Relaxed surfaces of Sr2CdP2O8 (R3)

Miller indices refer to the conventional cell with roughly a = 5.3 Å, c = 19.7 Å. A slab's termination, or an adsorbate's site, needn't be the most stable one. Unless it was free, the lattice is the bulk crystal's, which may come from another functional.

A (0001) slab (2 Cd, 16 O, 4 P and 4 Sr atoms), relaxed in r2SCAN with the first 10 atoms held:
26
Lattice="5.3056 0 0 -2.6528 4.5948 0 0 0 26.9806" pbc="T T F"
P 0 0 11.628
O 0.096 1.454 12.152
O -1.442 3.785 12.152
O 1.346 3.951 12.152
Sr 2.653 1.532 12.709
Cd 0 3.063 14.272
O 1.427 0.329 14.747
O 4.307 1.071 14.747
O 2.225 3.194 14.747
P 0 0 15.272
Cd 0 0 7.886
O 2.155 0.163 8.086
O 4.087 1.785 8.086
O 1.716 2.647 8.086
P 2.653 1.532 8.613
O 0 0 10.112
Sr 0 3.063 10.079
O 2.653 1.532 10.154
O 0 3.063 16.687
O 0 0 16.8
Sr 2.653 1.532 16.784
P 0 3.063 18.221
O -1.252 2.347 18.768
O 1.246 2.337 18.768
O 0.006 4.506 18.768
Sr 0 0 19.136

A (01-15) slab (4 Cd, 32 O, 8 P and 8 Sr atoms), relaxed in r2SCAN with the first 21 atoms held:
52
Lattice="5.3056 0 0 2.6528 10.0912 0 0 0 26.6288" pbc="T T F"
O 4.08 4.013 11.175
O 2.749 9.78 11.466
Sr 2.653 0.111 11.838
P 2.653 4.104 11.788
Sr 5.306 6.233 11.917
Cd 5.306 2.291 12.027
P 2.653 8.336 12.015
O 2.225 2.7 12.302
O 6.651 8.189 12.832
O 2.653 5.097 12.944
O 3.864 8.062 12.94
O 4.307 1.089 13.685
O 5.306 3.853 13.846
O 1.427 0.526 14.168
O 5.402 6.293 14.458
P 5.306 0.618 14.78
Sr 2.653 6.715 14.83
Sr 2.653 2.747 14.909
P 5.306 4.849 15.008
Cd 5.306 8.895 15.019
O 7.53 9.304 15.294
O 3.418 0.919 7.777
O 4.083 7.875 7.949
O 6.601 7.293 8.097
O 2.912 3.318 8.472
P 5.239 7.435 8.817
P 2.914 1.811 8.89
Sr 5.428 3.533 8.948
Sr 7.801 9.543 8.859
Cd 2.688 5.942 9.082
O 4.89 5.966 9.322
O 1.49 1.455 9.408
O 5.422 8.365 10.04
O 3.937 1.582 10.077
O 1.644 4.563 10.708
O 2.684 7.321 10.881
O 3.98 4.69 15.788
O 5.286 1.639 15.915
O 6.505 4.584 15.951
O 4.393 7.576 16.647
O 2.539 0.56 16.782
O 2.723 2.963 17.601
Cd 2.713 5.26 17.647
O 6.751 7.077 17.566
Sr 5.326 3.08 17.906
P 5.214 7.137 17.929
Sr 2.885 9.409 18.021
P 2.686 1.418 18.054
O 4.772 5.683 18.321
O 4.01 1.159 18.753
O 1.436 1.29 18.911
O 4.918 8.155 18.991

A (01-18) slab (5 Cd, 40 O, 10 P and 10 Sr atoms), relaxed in r2SCAN with the first 26 atoms held:
65
Lattice="5.3056 0 0 0 13.9038 0 0 0 27.0327" pbc="T T F"
Sr 0 3.512 11.425
O 2.749 7.073 11.747
P 2.653 5.544 11.973
O 4.307 12.011 12.044
O 2.653 2.181 12.183
Sr 0 7.404 12.202
O 1.427 11.357 12.394
O 1.346 5.224 12.739
O 0 0.772 12.796
O 3.864 5.077 12.817
Cd 2.653 9.493 12.855
P 0 11.315 13.012
O 4.877 9.833 13.212
Sr 2.653 13.367 13.596
O 0.096 3.023 13.919
P 0 1.495 14.145
O 1.654 7.962 14.215
Sr 2.653 3.355 14.373
O 0 12.035 14.355
O 4.08 7.308 14.566
O 3.998 1.175 14.91
O 1.211 1.028 14.989
Cd 0 5.444 15.027
O 2.653 10.626 14.968
P 2.653 7.266 15.184
O 2.225 5.784 15.383
O 4.054 6.089 7.925
O 1.245 5.462 7.958
O 0.863 9.299 8.382
Cd 2.638 3.938 8.611
P 5.191 5.457 8.705
O 4.818 3.966 8.989
Sr 2.441 7.445 9.139
O 0.283 11.407 9.649
P 0.289 9.82 9.676
O 1.82 2.15 9.795
O 4.158 9.363 10.031
O 0.112 6.21 10.053
Sr 2.797 11.408 10.078
O 4.175 1.372 10.292
O 2.65 4.807 10.658
P 2.725 1.457 10.81
O 1.275 9.301 10.794
Cd 0.093 13.577 10.783
O 2.259 13.85 10.979
Sr 0.007 9.273 15.827
O 2.664 12.899 16.168
P 2.652 11.316 16.341
O 4.307 3.594 16.396
O 2.636 8.027 16.498
Sr 5.292 13.018 16.569
Cd 2.698 1.32 16.804
O 5.103 6.333 17.132
O 1.394 10.981 17.142
O 3.904 10.96 17.146
O 1.37 3.006 17.206
O 4.758 1.39 17.597
P 5.139 2.926 17.552
Sr 2.877 5.128 18.093
O 0.052 8.65 18.189
P 0.004 7.117 18.463
Sr 2.653 8.855 18.702
O 4.794 3.616 18.837
O 1.336 6.747 19.109
O 4.071 6.88 19.331
